Relaxed crystal structures

Ba3SrTa2O9 (P63/mmc), relaxed in r2SCAN:
{"group": "P6_3/mmc", "cell": {"a": 6.025, "c": 15.854}, "sites": [["Ba", "2b", 0, 0, 0.25], ["Ba", "4f", "1/3", "2/3", 0.1237], ["Sr", "2a", 0, 0, 0], ["Ta", "4f", "1/3", "2/3", 0.6564], ["O", "6h", 0.5179, 0.0358, 0.25], ["O", "12k", 0.1731, 0.3462, 0.6021]]}

Ba4Ta2O9 (P63/mmc), relaxed in r2SCAN:
{"group": "P6_3/mmc", "cell": {"a": 6.021, "c": 16.944}, "sites": [["Ba", "2b", 0, 0, 0.25], ["Ba", "4f", "1/3", "2/3", 0.1358], ["Ba", "2a", 0, 0, 0], ["Ta", "4f", "1/3", "2/3", 0.6616], ["O", "6h", 0.5175, 0.035, 0.25], ["O", "12k", 0.1726, 0.3452, 0.6116]]}

Ba4Pa2O9 (P63/mmc), relaxed in r2SCAN:
{"group": "P6_3/mmc", "cell": {"a": 6.324, "c": 17.611}, "sites": [["Ba", "2b", 0, 0, 0.25], ["Ba", "4f", "1/3", "2/3", 0.139], ["Ba", "2a", 0, 0, 0], ["Pa", "4f", "1/3", "2/3", 0.6587], ["O", "6h", 0.5074, 0.0148, 0.25], ["O", "12k", 0.1645, 0.329, 0.6083]]}

Ra2Ba2Ta2O9 (P63/mmc), relaxed in r2SCAN:
{"group": "P6_3/mmc", "cell": {"a": 6.098, "c": 16.773}, "sites": [["Ba", "2b", 0, 0, 0.25], ["Ra", "4f", "1/3", "2/3", 0.1292], ["Ba", "2a", 0, 0, 0], ["Ta", "4f", "1/3", "2/3", 0.6612], ["O", "6h", 0.5199, 0.0398, 0.25], ["O", "12k", 0.1743, 0.3486, 0.6101]]}

Ba3Y2UO9 (P63/mmc), relaxed in r2SCAN:
{"group": "P6_3/mmc", "cell": {"a": 6.212, "c": 15.341}, "sites": [["Ba", "2b", 0, 0, 0.25], ["Ba", "4f", "1/3", "2/3", 0.1251], ["U", "2a", 0, 0, 0], ["Y", "4f", "1/3", "2/3", 0.6523], ["O", "6h", 0.5067, 0.0134, 0.25], ["O", "12k", 0.1538, 0.3076, 0.5819]]}

RaBa2Lu2UO9 (P63/mmc), relaxed in r2SCAN:
{"group": "P6_3/mmc", "cell": {"a": 6.155, "c": 15.256}, "sites": [["Ra", "2b", 0, 0, 0.25], ["Ba", "4f", "1/3", "2/3", 0.1224], ["U", "2a", 0, 0, 0], ["Lu", "4f", "1/3", "2/3", 0.6538], ["O", "6h", 0.5089, 0.0178, 0.25], ["O", "12k", 0.157, 0.314, 0.5813]]}

RaBa2Lu2UO9 (P-3m1), relaxed in r2SCAN:
{"group": "P-3m1", "cell": {"a": 6.108, "c": 7.517}, "sites": [["Ra", "1a", 0, 0, 0], ["Ba", "2d", "1/3", "2/3", 0.6893], ["U", "1b", 0, 0, 0.5], ["Lu", "2d", "1/3", "2/3", 0.1601], ["O", "3e", 0.5, 0, 0], ["O", "6i", 0.1616, 0.8384, 0.3416]]}

Ba4Sb2O9 (P63/mmc), relaxed in r2SCAN:
{"group": "P6_3/mmc", "cell": {"a": 6.024, "c": 16.855}, "sites": [["Ba", "2b", 0, 0, 0.25], ["Ba", "4f", "1/3", "2/3", 0.1288], ["Ba", "2a", 0, 0, 0], ["Sb", "4f", "1/3", "2/3", 0.6633], ["O", "6h", 0.5199, 0.0398, 0.25], ["O", "12k", 0.1713, 0.3426, 0.6104]]}
